Relaxed point defects in Na3Ca2SbS6 (C2/m)

Each is one defect in a periodic cell, named by the atoms that it adds and removes. Nearby atoms may have rearranged, and its site needn't be the most stable one. Unless it was free, the lattice is the bulk crystal's, which may come from another functional.

Ca in place of one Sb atom (Ca9Na12S24Sb3, charge -2, atomic moments summing to 0.6 μB), relaxed in r2SCAN:
48
Lattice="-5.7321 -5.9536 6.6064 -5.7321 5.9536 6.6064 -8.0069 -5.9536 -6.5912" pbc="T T T"
Ca -9.154 -3.911 -3.29
S -7.8 -5.955 -1.871
S -11.568 -7.758 -1.787
S -11.568 -4.15 -1.789
S -7.999 -2 -1.644
Na -10.299 -1.897 -0.065
Na -6.9 -3.987 -0.045
Na -13.749 -7.853 0.09
Na -10.376 -5.952 0.09
Na -13.748 -4.056 0.092
Na -3.407 -1.965 0.055
S -12.476 -10.102 1.813
S -9.039 -7.766 1.832
S -12.578 -5.955 1.762
S -9.039 -4.142 1.834
S -12.476 -1.803 1.818
S -5.65 -1.778 1.823
S -9.375 -0.001 1.841
S -2.507 0.002 1.884
Ca -11.48 -7.932 3.338
Ca -14.889 -5.953 3.316
Sb -8.019 -5.955 3.308
Ca -11.479 -3.976 3.338
Ca -4.559 -3.975 3.28
Ca -14.89 -2.043 3.317
Ca -8.018 -1.991 3.31
Sb -11.458 0.003 3.31
Sb -4.581 -0.001 3.309
Ca -8.019 1.99 3.309
S -10.083 -5.953 4.79
S -6.998 -4.144 4.784
S -10.39 -1.775 4.791
S -6.661 0.001 4.778
S -10.387 1.778 4.795
S -6.999 4.142 4.783
S -17.2 -5.953 4.871
S -13.731 -3.952 4.96
Na -19.402 -5.955 6.546
Na -16.029 -4.055 6.542
Na -12.646 -5.951 6.573
Na -12.63 -1.968 6.56
Na -9.14 -3.984 6.664
Na -9.128 -0.003 6.654
S -8.039 -2.002 8.264
S -8.04 2.001 8.261
S -11.381 -4.177 8.432
S -11.687 -0.001 8.433
Ca -10.291 -1.978 9.887

Sb in place of one S atom (Ca8Na12S23Sb5, charge -1), loosely relaxed in r2SCAN:
48
Lattice="-5.7321 -5.9536 6.6064 -5.7321 5.9536 6.6064 -8.0069 -5.9536 -6.5912" pbc="T T T"
Ca -9.211 -3.922 -3.455
S -11.548 -7.755 -1.828
S -11.551 -4.156 -1.832
S -8.132 -1.935 -1.806
Sb -7.871 -5.952 -1.569
Na -3.458 -1.972 -0.068
Na -13.729 -7.891 0.026
Na -13.725 -4.016 0.03
Na -10.296 -1.984 -0.015
Na -10.552 -5.957 0.152
Na -6.702 -3.807 0.169
S -12.493 -10.043 1.72
S -12.493 -1.864 1.722
S -9.051 -7.764 1.812
S -12.764 -5.954 1.843
S -9.05 -4.143 1.807
S -5.633 -1.802 1.801
S -2.563 0.003 1.754
S -9.39 -0.001 1.862
Ca -14.945 -2.027 3.153
Ca -11.466 -7.987 3.309
Sb -14.888 -5.954 3.339
Sb -8.021 -5.952 3.297
Ca -4.568 -3.978 3.328
Ca -11.463 -3.921 3.308
Ca -8.01 -2.005 3.328
Sb -11.431 0.002 3.286
Sb -4.573 -0.005 3.294
Ca -8.011 2.004 3.329
S -10.116 -5.955 4.739
S -6.636 0.001 4.745
S -17.005 -5.95 4.83
S -6.97 -4.162 4.799
S -13.862 -4.016 4.799
S -10.305 -1.869 4.837
S -10.304 1.873 4.839
S -6.971 4.163 4.798
Na -12.6 -5.952 6.544
Na -9.191 -3.979 6.538
Na -19.389 -5.954 6.579
Na -16.023 -3.965 6.595
Na -9.205 0.004 6.588
Na -12.436 -2.147 6.778
S -11.362 -4.153 8.412
S -7.962 -1.781 8.366
S -7.958 1.783 8.369
S -11.638 0.002 8.498
Ca -10.3 -1.971 9.935

Sb in place of one Na atom (Ca8Na11S24Sb5, charge +4), loosely relaxed in r2SCAN:
48
Lattice="-5.7321 -5.9536 6.6064 -5.7321 5.9536 6.6064 -8.0069 -5.9536 -6.5912" pbc="T T T"
Ca -9.129 -3.977 -3.372
S -7.743 -5.936 -1.886
S -8.124 -1.797 -1.91
S -11.54 -4.147 -1.842
S -11.67 -7.731 -1.582
Na -10.247 -5.873 -0.012
Na -6.867 -3.999 0.002
Na -10.277 -1.92 -0.022
Na -3.455 -1.92 0.024
Na -6.865 -0.061 0.001
S -12.684 -9.618 1.366
S -12.832 -6.008 1.636
S -9.11 -7.913 1.658
S -8.996 -4.178 1.85
S -5.608 -1.796 1.91
S -12.456 -1.727 1.855
S -2.507 -0.089 1.911
S -9.435 -0.023 1.947
Sb -8.168 -6.22 3.049
Ca -11.465 -7.963 3.256
Sb -14.907 -5.918 3.327
Ca -11.417 -3.973 3.261
Ca -14.846 -2.031 3.346
Sb -4.562 0.039 3.283
Ca -8.049 1.981 3.347
Ca -4.605 -3.978 3.373
Ca -7.998 -2.009 3.352
Sb -11.305 -0.267 3.559
S -16.962 -6.043 4.697
S -10.033 -5.975 4.665
S -13.774 -4.213 4.752
S -10.472 1.774 4.759
S -7.014 4.229 4.752
S -10.356 -1.958 4.95
S -6.639 -0.056 4.974
S -6.784 -3.669 5.238
Na -5.734 -5.919 6.602
Na -16.017 -4.141 6.558
Na -12.6 -1.989 6.607
Sb -5.734 -1.909 6.598
Na -9.223 0.083 6.623
Na -5.732 2.106 6.599
Na -9.179 -4.134 6.658
S -7.801 -1.78 8.187
S -11.423 -4.21 8.46
S -11.729 0.018 8.496
S -7.926 1.804 8.45
Ca -10.356 -2.029 9.872

Sb in place of one Na atom (Ca8Na11S24Sb5, charge +2), relaxed in r2SCAN:
48
Lattice="-5.7321 -5.9536 6.6064 -5.7321 5.9536 6.6064 -8.0069 -5.9536 -6.5912" pbc="T T T"
Ca -9.186 -3.971 -3.279
S -7.772 -5.954 -1.856
S -8.145 -1.739 -1.861
S -11.537 -7.752 -1.771
S -11.535 -4.153 -1.77
Na -10.211 -5.954 -0.037
Na -6.829 -4.032 0.034
Na -10.299 -1.953 -0.003
Na -3.499 -1.915 0.01
Na -6.853 0.001 0.027
S -12.664 -5.953 1.717
S -12.523 -10.112 1.781
S -9.031 -7.779 1.811
S -9.03 -4.129 1.814
S -12.522 -1.792 1.781
S -5.626 -1.821 1.823
S -2.51 -0.001 1.835
S -9.413 0.004 1.854
Sb -14.611 -5.95 3.096
Sb -8.056 -5.956 3.245
Ca -11.425 -7.954 3.29
Ca -11.424 -3.954 3.291
Ca -4.585 -3.947 3.349
Ca -14.919 -1.984 3.327
Ca -8.009 -1.961 3.301
Sb -4.592 0.001 3.321
Ca -8.008 1.964 3.302
Sb -11.422 0.001 3.353
S -10.086 -5.956 4.723
S -13.876 -4.211 4.747
S -10.422 -1.816 4.791
S -6.662 0.001 4.766
S -10.42 1.815 4.792
S -6.995 -4.163 4.865
S -6.995 4.162 4.864
S -17.435 -5.954 5.143
Na -16.034 -4 6.601
Na -9.232 -4.046 6.616
Na -12.56 -1.92 6.644
Na -5.736 -1.938 6.556
Na -9.166 -0.002 6.593
Na -5.736 1.94 6.555
S -11.357 -4.132 8.43
S -7.912 -1.745 8.465
S -11.677 0.002 8.515
S -7.913 1.745 8.463
Ca -10.319 -2.005 9.956
Sb -11.428 0 13.156

Sb in place of one Na atom (Ca8Na11S24Sb5, charge +3, atomic moments summing to 0.7 μB), loosely relaxed in r2SCAN:
48
Lattice="-5.7321 -5.9536 6.6064 -5.7321 5.9536 6.6064 -8.0069 -5.9536 -6.5912" pbc="T T T"
Ca -9.138 -3.971 -3.348
S -7.74 -5.932 -1.877
S -8.126 -1.795 -1.866
S -11.549 -4.141 -1.834
S -11.616 -7.747 -1.663
Na -10.296 -5.885 -0.009
Na -6.868 -3.979 0
Na -10.3 -1.933 -0.025
Na -3.438 -1.934 0.024
Na -6.867 -0.039 0.004
S -12.672 -9.711 1.437
S -9.12 -7.888 1.665
S -12.813 -5.943 1.769
S -9.012 -4.18 1.852
S -5.61 -1.797 1.867
S -12.463 -1.742 1.862
S -2.513 -0.066 1.897
S -9.441 -0.026 1.923
Sb -8.155 -6.201 3.074
Ca -11.483 -7.96 3.265
Sb -14.883 -5.913 3.326
Ca -11.435 -3.974 3.294
Ca -4.596 -3.971 3.349
Ca -14.869 -2.016 3.349
Ca -7.984 -2.006 3.344
Sb -4.584 0.038 3.283
Ca -8.031 1.98 3.314
Sb -11.319 -0.245 3.532
S -16.957 -6.022 4.708
S -10.028 -5.98 4.687
S -7.004 4.215 4.747
S -13.804 -4.181 4.795
S -6.655 0.011 4.84
S -10.455 1.771 4.755
S -10.348 -1.929 4.94
S -6.796 -3.762 5.171
Na -5.733 -5.936 6.606
Na -16.043 -4.124 6.564
Na -9.159 -4.12 6.647
Na -12.598 -1.985 6.608
Sb -5.731 -2.003 6.599
Na -9.165 0.075 6.617
Na -5.731 2.034 6.601
S -7.851 -1.793 8.27
S -11.393 -4.181 8.422
S -7.918 1.815 8.444
S -11.731 0.024 8.486
Ca -10.332 -2.016 9.866

Sb in place of one Ca atom (Ca7Na12S24Sb5, charge +3), loosely relaxed in r2SCAN:
48
Lattice="-5.7321 -5.9536 6.6064 -5.7321 5.9536 6.6064 -8.0069 -5.9536 -6.5912" pbc="T T T"
Sb -9.157 -3.968 -3.295
S -7.979 -5.757 -1.91
S -11.275 -4.107 -1.868
S -8.205 -2.062 -1.877
S -11.52 -7.712 -1.832
Na -3.425 -1.952 -0.072
Na -10.258 -5.959 0.047
Na -13.761 -3.977 0.05
Na -6.863 -4.002 0.06
Na -10.327 -1.955 0.064
S -9.056 -7.756 1.801
S -9.046 -4.129 1.827
S -5.524 -1.776 1.791
S -9.448 0.064 1.834
S -12.765 -10.06 1.896
S -12.856 -5.982 1.874
S -12.525 -1.756 1.857
S -2.319 0.195 1.916
Ca -11.417 -7.922 3.296
Sb -14.886 -5.932 3.313
Sb -8.011 -5.935 3.309
Ca -11.435 -3.975 3.303
Ca -4.597 -3.977 3.312
Ca -14.888 -2.068 3.316
Ca -8.018 -1.953 3.307
Sb -11.425 -0.017 3.32
Sb -4.601 -0.015 3.295
Ca -8.015 2.02 3.307
S -16.914 -5.983 4.756
S -10.091 -5.956 4.772
S -13.821 -4.248 4.839
S -6.985 -4.122 4.79
S -10.508 -1.778 4.829
S -6.582 0.062 4.778
S -10.476 1.798 4.774
S -6.974 4.149 4.815
Na -5.777 -5.953 6.569
Na -12.471 -5.935 6.627
Na -16.011 -3.977 6.581
Na -9.17 -4.003 6.556
Na -5.707 -1.954 6.553
Na -9.281 0.013 6.591
Na -12.607 -1.955 6.687
S -11.671 -0.004 8.444
S -7.943 1.708 8.381
S -11.287 -4.157 8.45
S -7.829 -2.059 8.487
Ca -10.346 -1.97 9.925

Sb in place of one Ca atom (Ca15Na24S48Sb9, charge +1), relaxed in r2SCAN:
96
Lattice="13.739 0 -0.0152 6.8695 11.9071 -0.0076 -4.5946 0 13.2052" pbc="T T T"
S 4.348 0.007 1.834
S 11.266 0.038 1.845
S 1.196 1.809 1.811
S 8.136 1.794 1.8
S 4.686 4.15 1.789
S 11.567 4.105 1.798
S 7.793 5.948 1.832
S 14.646 5.939 1.836
S 11.549 7.742 1.779
S 4.685 7.757 1.788
S 8.121 10.123 1.804
S 15.011 10.109 1.775
Ca 5.722 2 3.293
Sb 12.592 1.977 3.286
Ca 2.296 3.965 3.295
Ca 9.147 3.966 3.29
Sb 5.723 5.953 3.291
Sb 12.59 5.983 3.283
Ca 9.148 7.935 3.291
Ca 16.034 7.935 3.28
Ca 5.721 9.9 3.293
Ca 12.592 9.914 3.287
Sb 9.181 11.896 3.29
Sb 16.004 11.892 3.277
S 0.176 0.042 4.739
S 10.537 5.939 4.734
S 7.099 0.009 4.751
S 3.308 1.794 4.787
S 10.254 1.81 4.77
S 13.611 4.102 4.771
S 6.759 4.15 4.796
S 3.653 5.948 4.751
S 13.632 7.739 4.792
S 6.758 7.758 4.797
S 10.169 10.111 4.794
S 17.061 10.122 4.767
Na 4.556 0.003 6.624
Na 1.142 1.95 6.629
Na 8.004 1.952 6.616
Na 4.58 4.017 6.617
Na 11.437 4.007 6.618
Na 1.134 5.954 6.629
Na 7.992 5.952 6.617
Na 4.579 7.883 6.613
Na 11.443 7.884 6.609
Na 7.999 9.953 6.626
Na 14.886 9.967 6.608
Na 4.561 11.903 6.631
S 8.933 0.005 8.433
S -1.045 1.796 8.405
S 5.822 1.798 8.393
S 2.387 4.149 8.391
S 9.252 4.147 8.387
S 12.365 5.949 8.431
S 5.496 5.952 8.444
S 9.258 7.749 8.39
S 2.39 7.754 8.393
S 5.819 10.103 8.394
S 12.69 10.102 8.378
S 8.925 11.905 8.435
Ca 3.425 1.993 9.895
Ca 10.293 1.995 9.889
Ca -0.01 3.958 9.895
Ca 6.858 3.957 9.895
Sb 10.296 5.947 9.887
Sb 3.426 5.951 9.894
Ca 6.858 7.946 9.895
Ca 13.729 7.946 9.88
Ca 3.424 9.914 9.896
Ca 10.293 9.913 9.887
Sb 6.859 11.899 9.895
Sb 13.73 11.901 9.879
S 8.225 5.949 11.341
S 1.354 5.952 11.344
S 11.663 11.904 11.34
S -2.083 0.004 11.357
S 1.026 1.799 11.396
S 7.893 1.796 11.387
S 4.462 4.149 11.399
S 11.334 4.146 11.389
S 4.459 7.754 11.397
S 11.329 7.751 11.385
S 7.897 10.102 11.399
S 14.768 10.103 11.382
Na 2.292 0.004 13.168
Na -1.153 1.949 13.176
Na 5.705 1.95 13.162
Na 2.269 4.017 13.173
Na 9.149 4.009 13.159
Na -1.144 5.951 13.172
Na 5.714 5.954 13.162
Na 2.269 7.883 13.176
Na 9.144 7.885 13.167
Na 5.702 9.966 13.169
Na 12.589 9.953 13.152
Na 2.288 11.902 13.16

Sb in place of one Ca atom (Ca15Na24S48Sb9, charge +2, atomic moments summing to 0.7 μB), relaxed in r2SCAN:
96
Lattice="13.739 0 -0.0152 6.8695 11.9071 -0.0076 -4.5946 0 13.2052" pbc="T T T"
S 4.318 0.031 1.828
S 1.094 1.821 1.841
S 8.154 1.784 1.81
S 11.603 3.997 1.825
S 4.685 4.147 1.787
S 7.786 5.949 1.83
S 14.631 5.925 1.848
S 11.546 7.705 1.782
S 4.686 7.753 1.787
S 8.112 10.14 1.823
S 15.037 10.114 1.768
S 11.325 0.116 1.86
Ca 5.721 2.003 3.294
Sb 12.59 1.981 3.286
Ca 2.31 3.971 3.297
Ca 9.132 3.971 3.29
Sb 5.721 5.95 3.294
Sb 12.591 5.978 3.286
Ca 9.137 7.929 3.293
Ca 16.044 7.929 3.279
Ca 5.721 9.884 3.294
Ca 12.59 9.921 3.286
Sb 9.182 11.887 3.298
Sb 15.999 11.887 3.273
S 0.116 0.116 4.728
S 10.346 1.821 4.746
S 13.577 3.997 4.748
S 10.55 5.926 4.724
S 17.069 10.141 4.75
S 7.124 0.03 4.76
S 3.287 1.784 4.777
S 6.758 4.146 4.8
S 3.656 5.949 4.757
S 13.635 7.705 4.79
S 6.755 7.753 4.8
S 10.144 10.114 4.804
Na 4.542 0.002 6.642
Na 4.595 4.024 6.637
Na 7.966 5.95 6.641
Na 4.586 7.868 6.637
Na 11.45 7.867 6.636
Na 14.907 9.965 6.624
Na 1.159 1.959 6.678
Na 8.007 1.977 6.657
Na 11.429 4.002 6.654
Na 1.143 5.945 6.664
Na 7.996 9.934 6.66
Na 4.563 11.89 6.668
S -1.047 1.796 8.407
S 5.812 1.794 8.39
S 2.392 4.141 8.394
S 9.249 4.146 8.392
S 12.367 5.938 8.434
S 9.257 7.742 8.393
S 2.392 7.755 8.395
S 5.823 10.098 8.41
S 12.695 10.103 8.375
S 8.921 11.893 8.441
S 15.806 11.905 8.42
S 5.495 5.95 8.456
Sb -0.016 0 9.912
Sb 6.863 0 9.881
Ca 3.423 1.984 9.896
Ca 10.293 1.988 9.889
Ca -0.005 3.95 9.899
Ca 6.852 3.949 9.894
Sb 10.293 5.945 9.889
Sb 3.423 5.951 9.896
Ca 6.859 7.94 9.905
Ca 13.727 7.94 9.873
Ca 3.424 9.912 9.896
Ca 10.293 9.905 9.889
S 8.219 5.938 11.343
S 1.352 5.951 11.337
S 11.665 11.893 11.336
S 1.035 1.794 11.402
S 7.893 1.796 11.385
S 4.455 4.141 11.399
S 11.337 4.146 11.386
S 11.329 7.743 11.384
S 4.454 7.755 11.397
S 7.891 10.103 11.402
S 14.763 10.098 11.367
S 4.78 11.905 11.357
Na -1.16 1.976 13.135
Na 5.688 1.959 13.114
Na 9.157 4.002 13.124
Na 5.704 5.945 13.128
Na 9.136 7.867 13.141
Na 12.59 9.933 13.117
Na 16.023 11.889 13.109
Na 2.305 0.002 13.151
Na 2.252 4.024 13.155
Na -1.118 5.95 13.151
Na 2.261 7.868 13.156
Na 5.679 9.965 13.154
